Relaxed structures from a DFT study of a C vacancy near the interface of SiO2 on 4H-SiC(11-20)

They can include metastable forms and reference structures, such as a clean host or a free molecule. Learned potentials proposed many of the starting structures, and made any amorphous part.

A periodic cell (C79H4O57Si106, charge +4), relaxed in r2SCAN:
246
Lattice="10.6618 0 0 0 10.0772 0 0.455 0.5969 26.1351" pbc="T T T"
C 8.1 2.124 0.514
Si 2.809 0.18 0.582
C 2.829 2.089 0.566
Si 6.338 7.627 0.643
C 6.404 9.525 0.601
Si 8.103 0.235 0.682
Si 1.034 2.654 0.723
Si 6.326 2.739 0.74
Si 4.571 5.197 0.692
C 4.547 7.087 0.655
C 10.05 7.229 0.734
C 1.098 9.52 0.733
C 0.931 4.546 0.765
C 6.334 4.608 0.795
Si 9.915 5.36 0.755
Si 1.168 7.673 0.863
Si 0.055 0.245 2.078
Si 5.453 0.169 2.147
Si 3.698 2.683 2.147
Si 8.997 2.746 2.115
C 0.125 2.074 2.248
C 5.456 2.051 2.246
C 3.679 4.565 2.231
C 7.27 7.12 2.214
Si 3.731 7.713 2.235
Si 9.04 7.773 2.205
C 3.652 9.618 2.182
C 9.016 9.663 2.231
C 9.025 4.633 2.255
Si 1.909 5.158 2.265
Si 7.24 5.234 2.283
C 1.982 7.056 2.364
Si 2.902 0.213 3.732
Si 8.116 0.215 3.746
C 2.785 2.064 3.732
C 8.128 2.1 3.711
C 6.351 9.626 3.717
Si 1.009 2.689 3.78
Si 6.342 2.698 3.766
C 1.014 4.568 3.81
C 6.345 4.583 3.802
Si 4.576 5.207 3.767
Si 9.9 5.203 3.791
C 4.609 7.108 3.77
C 9.907 7.139 3.779
Si 1.033 7.568 3.829
Si 6.38 7.738 3.752
Si 5.471 0.182 5.274
C 0.128 2.062 5.314
C 5.458 2.069 5.309
Si 3.685 2.695 5.298
Si 8.998 2.705 5.278
C 3.683 4.582 5.312
C 9.016 4.59 5.326
Si 1.912 5.189 5.337
Si 7.234 5.217 5.325
C 7.25 7.113 5.306
Si 3.711 7.722 5.301
Si 9.014 7.734 5.323
C 3.666 9.614 5.288
C 9.012 9.626 5.283
Si 10.742 0.206 5.389
C 1.923 7.113 5.358
Si 2.8 0.182 6.843
Si 8.118 0.187 6.847
C 2.792 2.07 6.834
C 8.123 2.076 6.833
Si 6.344 2.699 6.849
C 4.58 7.11 6.842
Si 6.356 7.732 6.842
C 1.024 9.616 6.843
C 6.344 9.622 6.826
Si 1.022 2.697 6.868
C 1.017 4.583 6.871
C 6.349 4.584 6.864
Si 4.576 5.214 6.853
Si 9.903 5.216 6.861
C 9.908 7.114 6.856
Si 1.018 7.726 6.882
C 5.453 2.069 8.393
C 10.783 2.074 8.403
Si 3.678 2.698 8.376
Si 9.008 2.703 8.382
C 3.686 4.584 8.393
C 9.016 4.587 8.397
Si 1.912 5.216 8.408
Si 7.242 5.22 8.391
C 1.915 7.112 8.404
C 7.245 7.112 8.383
Si 3.692 7.732 8.38
Si 9.018 7.736 8.395
C 3.682 9.621 8.378
C 9.008 9.627 8.381
Si 5.458 10.252 8.38
Si 10.778 10.262 8.403
C 2.779 2.067 9.905
C 8.114 2.072 9.93
Si 1.005 2.704 9.949
Si 6.345 2.702 9.921
C 1.024 4.587 9.949
C 6.354 4.583 9.94
Si 4.579 5.218 9.926
Si 9.913 5.221 9.926
C 4.587 7.108 9.91
C 9.918 7.113 9.928
Si 1.028 7.737 9.94
Si 6.362 7.733 9.921
C 1.011 9.63 9.934
C 6.344 9.623 9.925
Si 2.788 10.251 9.921
Si 8.119 10.253 9.926
Si 3.655 2.699 11.422
Si 3.7 7.722 11.44
C 5.428 2.065 11.482
C 10.765 2.09 11.521
Si 8.997 2.707 11.46
C 3.693 4.576 11.47
C 9.031 4.586 11.47
Si 1.923 5.226 11.483
Si 7.263 5.218 11.458
C 1.928 7.116 11.472
C 7.279 7.107 11.454
Si 9.053 7.741 11.472
C 3.677 9.613 11.469
C 9.007 9.63 11.462
Si 5.441 10.246 11.463
Si 10.78 10.268 11.483
C 2.732 2.049 12.916
C 4.65 7.055 12.923
C 8.066 2.043 13.028
Si 6.344 2.711 12.957
C 6.369 4.564 13.034
Si 4.595 5.172 13.009
Si 9.95 5.246 12.99
C 9.955 7.127 13.02
Si 6.398 7.728 12.975
Si 1.073 7.761 13.022
C 1 9.635 13.02
C 6.315 9.625 12.999
Si 8.099 10.223 13.005
Si 2.761 10.25 12.992
Si 0.998 2.748 13.066
C 1.083 4.639 13.062
Si 3.51 2.642 14.432
Si 3.888 7.665 14.446
Si 8.973 2.748 14.475
C 9.046 4.62 14.497
Si 7.305 5.291 14.518
C 7.264 7.146 14.528
C 2.094 7.25 14.55
C 3.708 9.576 14.538
C 8.991 9.564 14.49
Si 10.703 10.231 14.531
C 10.722 2.049 14.597
C 3.729 4.509 14.605
Si 1.987 5.35 14.614
Si 9.029 7.704 14.558
Si 5.534 10.168 14.614
C 5.324 1.997 14.697
H 8.513 9.949 15.4
H 2.87 2.092 15.649
O 0.973 5.087 15.843
O 4.771 7.251 15.774
O 3.078 9.518 15.807
O 5.521 2.661 15.86
O 6.44 4.939 15.864
O 9.717 6.936 15.871
O 6.232 9.428 15.877
O 0.581 9.504 15.885
O 8.457 2.341 15.984
O 0.34 2.455 15.982
Si 4.96 4.322 16.028
Si 10.021 5.324 15.956
Si 6.326 7.778 16.035
Si 1.778 8.43 16.012
Si 9.691 2.801 16.982
O 9.609 4.423 17.239
O 4.325 4.575 17.448
O 1.68 7.608 17.365
O 6.967 7.414 17.461
O 9.711 2.034 18.353
Si 4.544 4.245 19.032
Si 1.74 7.771 18.989
Si 7.18 8.086 18.957
O 8.622 8.833 18.968
O 5.862 9.017 19.12
O 3.323 7.997 19.223
O 3.995 2.771 19.275
O 6.119 4.302 19.344
O 0.639 8.899 19.362
O 3.718 10.395 19.621
O 1.397 6.442 19.848
Si 9.317 2.078 19.929
O 3.741 5.29 19.924
Si 4.423 8.99 19.86
Si 9.838 9.176 20.01
O 7.762 2.424 20.12
Si 3.29 1.705 20.241
O 1.701 1.964 20.237
O 7.199 7.063 20.191
O 9.678 0.625 20.48
Si 6.883 3.667 20.633
O 10.16 3.177 20.749
Si 2.455 5.675 20.823
Si 0.989 2.947 21.305
O 7.747 4.824 21.336
O 1.744 4.368 21.428
O 9.714 8.353 21.386
O 4.632 8.607 21.413
Si 7.179 6.303 21.62
O 5.805 3.21 21.725
O 3.698 1.762 21.803
O 3.016 6.592 22.041
O 5.66 6.303 22.195
Si 4.422 7.331 22.381
Si 4.993 2.187 22.643
O 1.01 2.261 22.791
O 8.111 6.954 22.777
Si 8.983 8.312 22.812
O 5.884 0.897 22.983
O 7.993 9.544 23.148
Si 7.184 0.642 23.892
O 8.075 2.003 23.924
O 4.428 7.875 23.909
O 4.547 2.896 24.023
O 10.041 3.772 24.045
O 10.137 8.255 23.964
Si 0.852 3.114 24.141
O 2.209 4.013 24.351
O 7.578 4.551 24.425
Si 8.636 3.299 24.701
Si 3.646 3.675 25.079
Si 3.969 8.35 25.355
Si 10.297 8.967 25.381
O 6.48 10.479 25.381
O 4.31 5.101 25.522
Si 7.764 5.803 25.466
O 7.448 7.429 25.461
O 0.972 9.947 25.527
O 3.879 9.991 25.474
O 9.161 10.111 25.538
O 0.749 2.445 25.635
H 6.007 2.875 25.724
O 9.372 5.661 25.664
O 2.481 7.743 25.708
H 1.914 5.534 26.026

A periodic cell (C79H4O57Si106), relaxed in r2SCAN:
246
Lattice="10.6618 0 0 0 10.0772 0 0.455 0.5969 26.1351" pbc="T T T"
Si 2.857 0.205 0.547
C 8.134 2.153 0.514
C 2.853 2.138 0.552
C 6.497 9.558 0.633
Si 8.213 0.253 0.735
Si 1.055 2.722 0.742
Si 4.59 5.245 0.716
C 4.574 7.129 0.669
C 10.079 7.277 0.747
Si 6.373 7.666 0.673
C 1.133 9.579 0.66
Si 6.356 2.764 0.753
C 0.965 4.618 0.782
C 6.353 4.638 0.812
Si 9.941 5.409 0.786
Si 1.194 7.747 0.924
Si 5.494 0.188 2.145
Si 9.038 2.768 2.121
C 3.733 9.661 2.117
Si 0.321 0.289 2.158
C 0.144 2.144 2.219
C 5.479 2.078 2.236
Si 3.716 2.731 2.154
C 3.684 4.621 2.232
C 7.297 7.145 2.228
Si 9.085 7.811 2.249
C 9.04 4.654 2.263
Si 1.907 5.25 2.325
Si 7.266 5.257 2.307
Si 3.729 7.77 2.26
C 9.152 9.699 2.274
C 1.953 7.176 2.467
Si 2.709 0.255 3.537
C 2.811 2.12 3.699
C 8.146 2.096 3.702
C 6.375 9.633 3.71
Si 8.162 0.205 3.76
Si 1.024 2.701 3.773
Si 6.362 2.697 3.769
C 1.016 4.583 3.83
C 6.356 4.586 3.805
Si 4.584 5.224 3.781
Si 9.909 5.216 3.815
C 4.615 7.124 3.776
C 9.884 7.107 3.809
Si 6.386 7.747 3.767
Si 0.951 7.795 4.017
Si 5.42 0.17 5.239
C 3.581 9.622 5.196
C 0.159 1.95 5.27
C 5.461 2.059 5.295
Si 9.036 2.649 5.277
Si 3.688 2.684 5.276
C 9.025 4.549 5.332
C 3.689 4.573 5.311
Si 7.241 5.191 5.338
C 7.231 7.086 5.32
Si 3.674 7.73 5.3
Si 8.987 7.71 5.337
C 8.973 9.593 5.32
Si 0.134 10.034 5.327
Si 1.911 5.185 5.358
C 1.922 7.062 5.415
Si 8.095 0.157 6.843
C 2.796 2.043 6.817
C 8.123 2.048 6.827
Si 1.012 2.629 6.841
Si 6.343 2.671 6.846
C 4.564 7.099 6.839
Si 6.335 7.716 6.845
C 6.303 9.605 6.811
Si 2.773 10.227 6.811
C 1.011 4.528 6.872
C 6.344 4.561 6.865
Si 4.569 5.199 6.851
Si 9.904 5.181 6.867
C 9.902 7.081 6.866
Si 1.024 7.691 6.922
C 1.013 9.574 6.911
C 5.451 2.045 8.386
C 10.776 2.038 8.398
Si 3.673 2.665 8.367
Si 9.002 2.668 8.383
C 3.682 4.554 8.388
C 9.009 4.556 8.397
Si 1.903 5.169 8.413
Si 7.233 5.19 8.398
C 1.908 7.064 8.435
C 7.231 7.087 8.382
Si 3.678 7.705 8.381
Si 9.006 7.707 8.397
C 3.663 9.594 8.361
C 8.985 9.596 8.385
Si 5.437 10.227 8.371
Si 10.766 10.225 8.411
C 2.775 2.038 9.899
C 8.107 2.045 9.924
Si 0.999 2.664 9.949
Si 6.331 2.667 9.937
C 6.347 4.556 9.937
Si 4.57 5.184 9.929
Si 9.902 5.186 9.93
C 4.575 7.078 9.905
C 9.904 7.082 9.931
Si 6.349 7.709 9.919
C 0.992 9.598 9.95
C 6.325 9.598 9.916
Si 2.771 10.221 9.911
Si 8.103 10.226 9.924
C 1.014 4.55 9.952
Si 1.015 7.705 9.954
Si 3.654 2.659 11.435
C 7.262 7.085 11.448
Si 3.687 7.692 11.436
C 5.43 2.047 11.482
C 10.758 2.058 11.514
Si 8.988 2.67 11.466
C 3.682 4.541 11.465
C 9.019 4.558 11.463
Si 1.914 5.187 11.487
Si 7.242 5.187 11.47
C 1.913 7.081 11.478
Si 9.033 7.715 11.469
C 3.66 9.582 11.453
C 8.988 9.601 11.462
Si 5.425 10.231 11.457
Si 10.765 10.236 11.489
C 2.721 2.015 12.917
C 4.632 7.016 12.909
C 8.069 2.028 13.001
Si 6.315 2.668 13.042
C 6.363 4.551 13.026
Si 4.582 5.139 13.012
Si 9.934 5.211 12.98
C 9.937 7.094 13.014
Si 1.057 7.723 13.027
Si 6.367 7.719 12.96
C 0.982 9.599 13.024
C 6.287 9.61 12.992
Si 2.749 10.212 12.993
Si 8.066 10.207 12.995
Si 1.003 2.704 13.067
C 1.065 4.601 13.06
Si 3.551 2.574 14.444
Si 3.842 7.66 14.41
Si 8.958 2.711 14.45
C 9.02 4.591 14.489
Si 7.271 5.281 14.505
C 7.245 7.141 14.508
C 2.059 7.187 14.547
Si 9.004 7.684 14.539
C 3.705 9.502 14.485
C 8.97 9.539 14.478
Si 10.681 10.198 14.525
C 5.339 2.02 14.571
C 10.704 2.017 14.592
C 3.708 4.478 14.598
Si 1.976 5.306 14.612
Si 5.432 10.202 14.587
H 8.479 9.917 15.382
H 2.851 2.059 15.636
O 4.744 7.244 15.747
O 0.944 5.037 15.841
O 6.184 9.447 15.843
O 3.041 9.465 15.811
O 5.455 2.673 15.886
O 6.42 4.987 15.869
Si 9.998 5.294 15.928
O 9.683 6.905 15.865
O 0.541 9.448 15.88
O 8.435 2.317 15.973
O 0.324 2.415 15.998
Si 4.972 4.265 15.998
Si 6.282 7.8 15.982
Si 1.768 8.391 15.972
Si 9.67 2.784 16.95
O 9.582 4.403 17.231
O 4.342 4.601 17.434
O 6.937 7.468 17.435
O 1.65 7.594 17.361
O 9.681 2.039 18.348
Si 7.168 8.11 18.92
Si 4.557 4.293 18.998
Si 1.727 7.798 18.958
O 8.61 8.864 18.975
O 5.863 9.046 19.145
O 3.302 8.056 19.224
O 3.986 2.842 19.328
O 6.13 4.328 19.349
O 0.628 8.924 19.359
O 3.754 10.449 19.624
O 1.401 6.477 19.845
Si 9.32 2.106 19.919
O 3.773 5.362 19.896
Si 4.417 9.026 19.861
Si 9.831 9.205 20.009
O 7.772 2.458 20.152
O 7.198 7.078 20.156
Si 3.314 1.743 20.269
O 1.717 1.959 20.269
O 9.678 0.655 20.485
Si 6.884 3.703 20.642
O 10.182 3.204 20.727
Si 2.479 5.712 20.793
Si 1.005 2.975 21.304
O 7.747 4.867 21.34
O 1.778 4.389 21.377
O 9.725 8.391 21.392
O 4.608 8.644 21.42
Si 7.177 6.35 21.601
O 5.805 3.247 21.73
O 3.731 1.768 21.828
O 3.017 6.616 22.031
O 5.657 6.347 22.171
Si 4.414 7.364 22.392
Si 5.017 2.223 22.674
O 1.028 2.328 22.797
O 8.098 7.018 22.75
Si 8.994 8.359 22.826
O 5.932 0.956 23.019
O 8.024 9.606 23.145
Si 7.241 0.703 23.933
O 8.127 2.067 23.911
O 4.413 7.88 23.918
O 4.557 2.958 24.024
O 10.067 3.84 24.034
O 10.139 8.276 23.973
Si 0.883 3.194 24.15
O 2.246 4.089 24.323
O 7.618 4.6 24.437
Si 8.679 3.347 24.737
Si 3.663 3.734 25.102
Si 3.991 8.38 25.382
Si 10.349 9.009 25.39
O 1.034 9.965 25.435
O 3.925 10.024 25.413
O 6.559 10.53 25.409
O 4.343 5.158 25.52
Si 7.787 5.837 25.506
O 7.465 7.461 25.469
O 9.225 10.169 25.534
O 0.785 2.523 25.623
H 6.043 2.93 25.721
O 9.398 5.704 25.685
O 2.516 7.774 25.77
H 1.948 5.631 26.058

A periodic cell (C79H4O57Si106, charge -2), relaxed in r2SCAN:
246
Lattice="10.6618 0 0 0 10.0772 0 0.455 0.5969 26.1351" pbc="T T T"
C 8.107 2.122 0.516
Si 2.802 0.138 0.609
C 2.822 2.071 0.587
C 1.062 9.518 0.621
C 6.442 9.517 0.583
Si 8.128 0.212 0.697
Si 4.571 5.185 0.737
C 4.562 7.065 0.65
C 10.048 7.24 0.722
Si 6.347 7.623 0.659
Si 1.018 2.627 0.804
Si 6.335 2.727 0.782
C 0.938 4.536 0.802
C 6.341 4.594 0.825
Si 9.93 5.369 0.793
Si 1.18 7.688 0.891
Si 5.471 0.15 2.146
Si 9.042 2.726 2.149
C 3.736 9.613 2.141
Si 3.683 2.647 2.205
C 7.262 7.109 2.216
Si 3.712 7.719 2.244
Si 9.048 7.789 2.243
C 8.966 9.666 2.205
Si 0.139 10.123 2.168
C 0.125 2.004 2.276
C 5.466 2.042 2.264
C 3.672 4.552 2.253
C 9.043 4.635 2.281
Si 1.901 5.237 2.322
Si 7.261 5.231 2.318
C 1.978 7.117 2.385
C 2.77 1.981 3.745
C 8.137 2.09 3.725
C 6.36 9.62 3.73
Si 2.816 10.07 3.744
Si 8.133 0.192 3.76
Si 1.012 2.651 3.797
Si 6.358 2.687 3.787
C 1.02 4.563 3.826
C 6.353 4.575 3.819
Si 4.576 5.208 3.786
Si 9.945 5.294 3.808
C 4.611 7.106 3.78
C 9.922 7.2 3.779
Si 6.376 7.735 3.766
Si 1.077 8.361 3.805
Si 5.485 0.17 5.302
C 0.137 2.006 5.322
C 5.468 2.066 5.323
Si 3.671 2.662 5.281
Si 9.039 2.687 5.287
C 3.677 4.572 5.316
C 9.034 4.591 5.329
Si 7.253 5.213 5.335
Si 1.903 5.276 5.317
C 7.247 7.104 5.322
Si 3.69 7.734 5.321
Si 9.024 7.749 5.299
C 3.755 9.614 5.346
C 8.952 9.63 5.34
Si 0.126 10.108 5.324
C 1.927 7.168 5.352
Si 2.803 0.159 6.843
C 2.798 2.057 6.846
C 8.13 2.076 6.849
Si 1.018 2.675 6.846
Si 4.576 5.204 6.846
Si 6.36 7.731 6.848
Si 8.122 0.18 6.858
Si 6.353 2.692 6.854
C 1.026 4.579 6.868
C 6.356 4.577 6.875
Si 9.918 5.222 6.855
C 4.595 7.094 6.862
C 9.918 7.117 6.86
Si 1.046 7.737 6.862
C 1.03 9.618 6.935
C 6.359 9.62 6.869
C 5.46 2.063 8.406
C 10.79 2.072 8.42
Si 3.681 2.683 8.373
Si 9.018 2.697 8.384
C 3.691 4.57 8.4
C 9.024 4.584 8.402
Si 1.914 5.208 8.397
Si 7.249 5.213 8.394
C 1.92 7.098 8.426
C 7.257 7.106 8.396
Si 3.694 7.72 8.378
Si 9.033 7.735 8.384
C 3.685 9.61 8.405
C 9.021 9.624 8.407
Si 5.457 10.243 8.386
Si 10.799 10.254 8.417
C 2.788 2.057 9.919
C 8.121 2.068 9.938
Si 6.345 2.687 9.939
C 6.361 4.576 9.946
Si 4.584 5.203 9.925
Si 9.918 5.212 9.924
C 4.593 7.096 9.918
C 9.924 7.107 9.938
Si 1.035 7.731 9.94
Si 6.368 7.729 9.917
C 6.348 9.618 9.94
Si 2.789 10.239 9.928
Si 8.126 10.248 9.926
Si 1.014 2.692 9.952
C 1.03 4.577 9.957
C 1.012 9.624 9.976
Si 3.667 2.679 11.44
Si 3.705 7.712 11.436
C 5.444 2.067 11.497
C 10.772 2.081 11.531
Si 9.003 2.692 11.468
C 3.696 4.561 11.475
C 9.035 4.581 11.47
Si 1.929 5.21 11.482
Si 7.257 5.208 11.468
C 1.93 7.104 11.483
C 7.281 7.105 11.458
Si 9.051 7.737 11.465
C 3.679 9.603 11.479
C 9.006 9.623 11.478
Si 5.444 10.25 11.466
Si 10.783 10.258 11.496
C 2.734 2.034 12.932
C 4.649 7.036 12.918
C 8.082 2.048 13.012
Si 6.329 2.688 13.047
C 6.377 4.571 13.034
Si 4.596 5.159 13.01
Si 9.948 5.232 12.978
C 9.953 7.114 13.021
Si 1.073 7.744 13.023
Si 6.384 7.739 12.96
C 0.998 9.62 13.042
C 6.305 9.63 13.008
Si 2.765 10.231 13.004
Si 8.084 10.227 13.001
Si 1.016 2.725 13.073
C 1.08 4.622 13.066
Si 3.565 2.594 14.45
Si 3.855 7.679 14.41
Si 8.971 2.732 14.454
C 9.034 4.611 14.494
Si 7.283 5.3 14.506
C 7.26 7.16 14.514
Si 9.02 7.703 14.539
C 3.719 9.521 14.5
C 8.986 9.558 14.49
Si 10.697 10.216 14.534
C 5.353 2.039 14.581
C 10.715 2.037 14.607
C 3.722 4.498 14.603
Si 1.988 5.325 14.609
C 2.073 7.206 14.551
Si 5.448 10.22 14.593
H 8.493 9.932 15.395
H 2.872 2.086 15.65
O 0.958 5.055 15.844
O 4.754 7.261 15.752
O 3.056 9.476 15.831
O 5.468 2.694 15.898
O 6.432 5.008 15.875
Si 10.011 5.314 15.926
O 9.696 6.924 15.873
O 0.557 9.468 15.895
O 6.195 9.464 15.856
O 8.44 2.345 15.98
O 0.329 2.429 16.022
Si 4.983 4.286 15.998
Si 6.292 7.816 15.978
Si 1.779 8.405 15.972
Si 9.671 2.808 16.96
O 9.596 4.429 17.237
O 4.346 4.619 17.434
O 6.934 7.474 17.434
O 1.649 7.594 17.356
O 9.654 2.068 18.363
Si 7.152 8.113 18.919
Si 4.538 4.277 18.993
Si 1.717 7.788 18.954
O 8.593 8.869 18.972
O 5.846 9.05 19.143
O 3.292 8.048 19.22
O 3.945 2.826 19.291
O 6.108 4.285 19.35
O 0.614 8.911 19.352
O 3.725 10.44 19.624
O 1.391 6.463 19.834
Si 9.301 2.103 19.937
O 3.752 5.339 19.896
Si 4.401 9.022 19.865
Si 9.818 9.194 20.009
O 7.176 7.063 20.135
O 7.748 2.433 20.182
Si 3.285 1.741 20.261
O 1.688 1.959 20.266
O 9.676 0.647 20.474
Si 6.855 3.683 20.66
O 10.16 3.196 20.75
Si 2.461 5.698 20.797
Si 0.984 2.96 21.33
O 7.727 4.858 21.318
O 1.753 4.38 21.376
O 9.705 8.368 21.377
O 4.59 8.634 21.416
Si 7.149 6.338 21.587
O 5.766 3.261 21.746
O 3.708 1.781 21.811
O 2.996 6.616 22.02
O 5.623 6.329 22.134
Si 4.396 7.357 22.399
Si 4.991 2.209 22.686
O 8.066 7.009 22.721
O 1.017 2.295 22.804
Si 8.967 8.345 22.82
O 5.919 0.935 22.951
O 7.999 9.6 23.09
Si 7.204 0.675 23.913
O 8.076 2.047 23.912
O 4.417 7.874 23.91
O 4.53 2.893 24.05
O 10.043 3.77 24.031
O 10.105 8.243 23.951
Si 0.861 3.138 24.187
O 2.235 4.018 24.33
O 7.599 4.572 24.43
Si 8.649 3.312 24.763
Si 3.636 3.661 25.152
O 1.017 9.93 25.347
O 6.477 10.456 25.345
Si 3.958 8.332 25.395
Si 10.331 8.986 25.375
O 4.33 5.085 25.535
Si 7.775 5.79 25.526
O 7.46 7.41 25.457
O 3.886 9.973 25.459
O 9.19 10.139 25.499
O 0.755 2.469 25.648
O 9.385 5.631 25.69
O 2.474 7.716 25.691
H 6.021 2.882 25.751
H 1.927 5.519 26.068

A periodic cell (C79H4O57Si106, charge -4), relaxed in r2SCAN:
246
Lattice="10.6618 0 0 0 10.0772 0 0.455 0.5969 26.1351" pbc="T T T"
C 8.138 2.12 0.521
C 2.844 2.103 0.636
C 6.508 9.525 0.605
Si 8.218 0.196 0.696
Si 4.595 5.221 0.749
C 4.615 7.102 0.692
Si 6.385 7.64 0.7
Si 1.101 7.935 0.727
Si 2.774 0.169 0.822
Si 1.026 2.622 0.822
Si 6.364 2.726 0.801
C 0.946 4.529 0.788
C 6.36 4.598 0.842
Si 9.951 5.375 0.831
C 9.999 7.225 0.765
C 1.2 9.647 1.381
Si 5.525 0.151 2.202
Si 3.732 2.699 2.224
Si 9.048 2.756 2.166
C 8.987 9.672 2.247
C 5.507 2.047 2.279
C 0.113 2.145 2.305
C 3.706 4.587 2.251
C 9.035 4.631 2.294
Si 7.275 5.244 2.338
Si 1.92 5.252 2.287
C 1.945 7.113 2.339
C 7.283 7.12 2.255
Si 3.694 7.749 2.279
Si 9.069 7.795 2.26
C 3.807 9.633 2.272
Si 0.088 0.263 2.536
C 8.162 2.09 3.744
Si 2.734 0.144 3.797
Si 8.161 0.184 3.788
C 2.845 2.099 3.751
Si 1.048 2.717 3.816
Si 6.391 2.686 3.801
C 1.053 4.599 3.828
C 6.371 4.578 3.835
Si 4.597 5.216 3.792
Si 9.941 5.232 3.816
C 4.628 7.105 3.798
C 9.915 7.096 3.797
Si 6.39 7.745 3.784
C 6.403 9.622 3.767
Si 1.048 7.844 3.86
Si 0.339 10.112 4.89
Si 5.505 0.161 5.299
C 0.177 2.065 5.33
C 5.503 2.056 5.336
Si 3.723 2.68 5.28
Si 9.091 2.675 5.293
C 3.726 4.568 5.336
C 9.048 4.574 5.348
Si 1.952 5.216 5.335
Si 7.282 5.214 5.338
C 7.277 7.102 5.332
Si 3.722 7.738 5.317
Si 9.057 7.757 5.303
C 3.772 9.613 5.341
C 9.055 9.618 5.304
C 1.976 7.07 5.378
Si 2.826 0.155 6.809
Si 8.198 0.159 6.807
C 2.831 2.055 6.842
Si 1.041 2.669 6.827
Si 6.394 2.679 6.849
Si 4.612 5.208 6.848
Si 9.953 5.207 6.847
Si 1.072 7.742 6.835
Si 6.394 7.736 6.841
C 1.077 9.602 6.794
C 8.164 2.058 6.851
C 1.06 4.567 6.885
C 6.388 4.57 6.883
C 4.627 7.098 6.868
C 9.953 7.103 6.861
C 6.409 9.617 6.86
Si 0.18 10.235 8.303
C 0.16 2.053 8.409
C 5.492 2.058 8.406
Si 3.71 2.677 8.356
Si 9.055 2.681 8.364
C 3.723 4.566 8.402
C 9.056 4.573 8.403
Si 1.948 5.208 8.385
Si 7.285 5.206 8.387
C 1.955 7.098 8.415
C 7.291 7.1 8.396
Si 3.726 7.727 8.368
Si 9.069 7.73 8.367
C 3.724 9.612 8.395
C 9.063 9.613 8.385
Si 5.498 10.238 8.365
C 2.817 2.052 9.912
C 8.15 2.06 9.933
Si 1.042 2.679 9.925
Si 6.375 2.681 9.925
C 6.391 4.571 9.946
Si 4.614 5.198 9.914
Si 9.949 5.205 9.91
C 4.626 7.092 9.914
C 9.957 7.099 9.932
Si 1.067 7.731 9.912
Si 6.4 7.726 9.902
C 1.045 9.619 9.919
C 6.385 9.614 9.93
Si 2.821 10.234 9.897
Si 8.165 10.241 9.894
C 1.059 4.569 9.951
Si 3.693 2.674 11.422
Si 3.731 7.709 11.418
Si 9.08 7.731 11.446
Si 5.473 10.245 11.443
Si 10.812 10.252 11.445
C 5.47 2.061 11.492
C 10.798 2.075 11.519
Si 9.03 2.685 11.451
C 3.721 4.556 11.469
C 9.061 4.574 11.465
Si 1.954 5.205 11.465
Si 7.285 5.203 11.456
C 1.957 7.099 11.471
C 7.31 7.099 11.453
C 3.707 9.599 11.466
C 9.037 9.617 11.46
C 2.756 2.029 12.921
C 4.674 7.031 12.907
Si 6.409 7.734 12.943
C 8.106 2.042 13.005
Si 6.351 2.682 13.034
C 6.4 4.565 13.03
Si 4.619 5.154 12.996
Si 9.971 5.224 12.965
C 9.977 7.107 13.014
Si 1.096 7.739 13
C 1.022 9.615 13.01
C 6.331 9.625 12.994
Si 2.789 10.226 12.98
Si 8.112 10.221 12.976
Si 1.037 2.718 13.053
C 1.102 4.616 13.057
Si 3.585 2.59 14.433
Si 8.992 2.726 14.443
Si 3.872 7.676 14.387
C 9.053 4.607 14.489
Si 7.298 5.293 14.499
C 2.092 7.202 14.539
C 7.28 7.154 14.505
Si 9.041 7.697 14.523
C 3.74 9.517 14.484
C 9.009 9.552 14.471
Si 10.719 10.213 14.498
C 5.373 2.036 14.572
C 10.736 2.032 14.594
C 3.741 4.493 14.594
Si 2.007 5.32 14.591
Si 5.468 10.218 14.569
H 8.519 9.932 15.374
H 2.897 2.084 15.638
O 4.764 7.258 15.735
O 0.979 5.054 15.834
O 3.08 9.47 15.822
O 6.211 9.463 15.839
O 5.486 2.69 15.895
O 6.442 5.005 15.872
Si 10.032 5.309 15.912
O 9.713 6.92 15.866
O 0.582 9.472 15.865
O 8.466 2.34 15.977
O 0.353 2.416 16.017
Si 4.993 4.281 15.991
Si 6.3 7.814 15.951
Si 1.798 8.404 15.953
Si 9.697 2.802 16.954
O 9.624 4.425 17.229
O 1.636 7.612 17.347
O 4.333 4.612 17.422
O 6.912 7.469 17.416
O 9.675 2.076 18.365
Si 1.646 7.789 18.948
Si 7.066 8.101 18.906
Si 4.491 4.293 18.992
O 8.499 8.864 19
O 5.761 9.042 19.108
O 3.88 2.855 19.309
O 6.061 4.279 19.342
O 3.202 8.085 19.26
O 0.512 8.881 19.34
O 3.703 10.472 19.633
O 1.331 6.446 19.804
Si 9.29 2.105 19.936
O 3.704 5.374 19.876
Si 4.34 9.037 19.881
Si 9.732 9.174 20.032
O 7.736 2.456 20.14
O 7.027 7.02 20.086
Si 3.249 1.759 20.291
O 1.651 1.96 20.286
O 9.627 0.638 20.468
Si 6.816 3.674 20.648
O 10.134 3.189 20.773
Si 2.412 5.722 20.793
O 7.642 4.875 21.317
Si 0.96 2.965 21.361
O 1.729 4.388 21.366
O 9.608 8.341 21.388
O 4.554 8.649 21.424
Si 6.98 6.329 21.556
O 5.731 3.218 21.715
O 3.674 1.787 21.837
O 2.895 6.679 22.004
O 5.456 6.287 22.096
Si 4.304 7.391 22.437
Si 4.962 2.213 22.718
O 7.817 7.085 22.67
O 1.021 2.296 22.819
Si 8.821 8.331 22.82
O 5.883 0.943 22.988
O 7.978 9.671 23.06
Si 7.19 0.711 23.942
O 8.05 2.086 23.921
O 4.377 7.942 23.928
O 10.066 3.753 24.05
O 9.842 8.034 23.986
O 4.54 2.937 24.061
Si 0.883 3.121 24.227
O 2.254 4.007 24.341
O 7.628 4.598 24.437
Si 8.666 3.329 24.796
Si 3.649 3.675 25.204
O 1.107 9.306 25.195
Si 10.279 8.838 25.343
O 6.493 10.445 25.368
O 4.355 5.106 25.545
O 7.474 7.412 25.486
Si 3.971 8.359 25.476
O 9.299 10.16 25.478
Si 7.801 5.797 25.561
O 3.794 9.988 25.62
O 0.8 2.41 25.658
O 9.406 5.606 25.723
H 6.043 2.895 25.768
O 2.604 7.61 25.86
H 1.918 5.559 26.067
